Relaxed surfaces of MgNNa (R3m)

Miller indices refer to the conventional cell with roughly a = 3.6 Å, c = 10.7 Å. A slab's termination, or an adsorbate's site, needn't be the most stable one. Unless it was free, the lattice is the bulk crystal's, which may come from another functional.

A (0001) slab (4 Mg, 4 N and 4 Na atoms), relaxed in r2SCAN+rVV10 with the first 6 atoms held:
12
Lattice="3.5268 0 0 -1.7634 3.0543 0 0 0 29.322" pbc="T T F"
Mg 0 2.036 11.613
N 1.763 1.018 11.914
Na 0 0 13.506
Mg 1.763 1.018 15.816
N 0 0 16.116
Na 0 2.036 17.709
Mg 0 0 7.318
N 0 2.036 7.828
Na 1.763 1.018 9.297
Mg 0 0 20.041
N 0 2.036 20.388
Na 1.763 1.018 21.941

A (10-17) slab (10 Mg, 10 N and 10 Na atoms), relaxed in r2SCAN+rVV10 with the first 12 atoms held:
30
Lattice="3.5268 0 0 -1.7634 8.2737 0 0 0 29.7381" pbc="T T F"
Mg 1.763 7.912 12.065
N 1.763 0.668 12.323
Na 1.763 4.985 13.019
Mg 1.763 2.269 13.616
N 0 3.299 13.874
Na 0 7.616 14.571
Mg 0 4.9 15.168
N 1.763 5.93 15.426
Na 0 1.973 16.122
Mg 1.763 7.531 16.719
N 1.763 0.287 16.977
Na 1.763 4.604 17.674
Mg 0 0.985 7.271
N 1.763 0.972 7.94
Na 1.763 5.536 8.389
Mg 1.763 2.845 8.784
N 0 3.808 9.137
Na 0 8.015 9.888
Mg 0 5.293 10.548
N 1.763 6.291 10.82
Na 0 2.335 11.386
Mg 1.763 1.72 18.643
N 0 3.054 18.595
Na 0 7.128 18.891
Mg 0 4.666 19.853
N 1.763 5.749 20.126
N 1.763 0.526 20.544
Mg 1.763 7.754 20.789
Na 0 2.062 21.044
Na 1.763 5.206 22.416

A (01-18) slab (10 Mg, 10 N and 10 Na atoms), relaxed in r2SCAN+rVV10 with the first 10 atoms held:
30
Lattice="3.5268 0 0 0 9.1653 0 0 0 28.6412" pbc="T T F"
N 0 0.273 12.346
Na 0 2.813 12.828
Mg 0 7.491 13.012
N 1.763 6.724 13.746
Na 1.763 0.099 14.228
Mg 1.763 4.776 14.413
N 0 4.01 15.147
Na 0 6.55 15.629
Mg 0 2.062 15.813
N 1.763 1.295 16.548
Mg 0 8.137 7.238
N 1.763 8.224 8.091
Na 1.763 1.438 8.567
Mg 1.763 6.211 8.84
N 0 5.738 9.722
Mg 0 3.701 10.039
Na 0 8.157 10.086
N 1.763 2.817 10.609
Na 1.763 5.48 11.493
Mg 1.763 1.005 11.583
Na 1.763 3.883 17.187
Mg 1.763 8.644 17.464
N 0 7.998 18.355
Na 0 1.614 18.483
N 0 3.951 19.025
Mg 0 6.154 19.374
Mg 1.763 4.122 19.995
Na 1.763 8.252 20.184
N 1.763 6.034 20.707
Na 0 5.88 22.176
